Relaxed point defects in YGe (Cmcm)

Each is one defect in a periodic cell, named by the atoms that it adds and removes. Nearby atoms may have rearranged, and its site needn't be the most stable one. Unless it was free, the lattice is the bulk crystal's, which may come from another functional.

Zn in place of one Y atom (Ge24Y23Zn), relaxed in r2SCAN:
48
Lattice="0 10.7286 0 -6.4285 5.3643 -7.9107 0 -21.4572 15.8213" pbc="T T T"
Zn -5.657 7.354 -6.92
Ge -4.312 6.235 -4.95
Y -4.279 9.241 -4.945
Y -4.29 1.473 -2.95
Ge -4.28 4.426 -2.929
Y -4.321 -1.502 -0.982
Y -2.133 3.84 -0.951
Ge -4.311 6.254 -0.989
Ge -2.117 0.849 -0.921
Ge -2.185 -0.92 0.991
Y -4.355 1.473 0.991
Ge -4.3 4.426 0.991
Ge -0.002 4.552 0.991
Y -2.163 6.849 0.991
Y 0 -1.432 2.938
Ge -2.116 0.849 2.902
Y -2.133 3.84 2.932
Ge -4.311 -4.475 2.97
Y -4.321 -1.502 2.963
Ge -0.004 6.295 2.99
Y -4.29 -9.255 4.932
Ge -4.28 -6.302 4.91
Ge -0.011 -6.302 4.913
Y -2.169 -3.885 4.935
Ge -2.164 -0.907 4.924
Y -0.009 1.479 4.909
Y -4.279 -12.216 6.927
Ge -2.145 -9.816 6.904
Y -2.151 -6.852 6.911
Ge -4.312 -4.493 6.931
Ge -0.026 -4.448 6.912
Y -0.023 -1.498 6.904
Ge -2.142 -11.644 8.901
Y -0.02 -9.253 8.901
Y -4.283 -9.246 8.901
Ge -4.265 -6.315 8.901
Ge -0.029 -6.266 8.902
Y -2.141 -3.864 8.901
Y -0.023 -12.227 10.899
Ge -2.146 -9.816 10.899
Y -2.151 -6.852 10.892
Ge -0.026 -4.448 10.891
Ge -0.011 -17.031 12.89
Y -2.169 -14.614 12.868
Ge -2.165 -11.636 12.879
Y -0.009 -9.249 12.894
Ge -0.004 -15.162 14.812
Y 0 -12.16 14.865

Zn in place of one Ge atom (Ge23Y24Zn), relaxed in r2SCAN:
48
Lattice="0 10.7286 0 -6.4285 5.3643 -7.9107 0 -21.4572 15.8213" pbc="T T T"
Y -6.423 6.856 -6.92
Zn -6.423 9.901 -6.92
Ge -6.423 11.578 -4.981
Y -6.424 3.873 -4.936
Ge -4.275 6.264 -4.941
Y -4.28 9.236 -4.945
Ge -6.423 -0.905 -2.981
Y -4.296 1.489 -2.965
Ge -4.277 4.456 -2.964
Y -6.423 6.854 -2.968
Y -4.289 -1.481 -0.989
Ge -6.423 0.932 -0.982
Ge -2.143 0.901 -0.988
Y -6.423 3.888 -0.985
Y -2.138 3.873 -0.985
Ge -4.278 6.271 -0.992
Y -6.423 -3.865 0.991
Ge -6.423 -0.895 0.991
Ge -2.14 -0.903 0.991
Y -4.287 1.494 0.991
Ge -4.274 4.479 0.991
Y -2.154 6.865 0.99
Y -6.423 -6.841 2.966
Ge -4.278 -4.459 2.974
Y -4.288 -1.481 2.971
Ge -6.423 0.932 2.964
Ge -2.143 0.9 2.97
Y -2.138 3.873 2.966
Y -4.296 -9.239 4.947
Ge -4.277 -6.272 4.945
Y -6.423 -3.875 4.949
Y -2.122 -3.875 4.945
Ge -2.141 -0.909 4.947
Ge -6.423 -11.634 4.962
Y -4.28 -12.22 6.927
Ge -2.14 -9.821 6.918
Y -6.424 -6.855 6.918
Y -2.129 -6.845 6.922
Ge -4.275 -4.463 6.922
Ge -6.423 -9.879 6.962
Ge -2.144 -11.613 8.902
Y -4.265 -9.227 8.901
Ge -4.279 -6.267 8.901
Y -2.131 -3.871 8.901
Ge -2.14 -9.822 10.885
Y -2.13 -6.846 10.882
Y -2.122 -14.604 12.857
Ge -2.141 -11.637 12.855
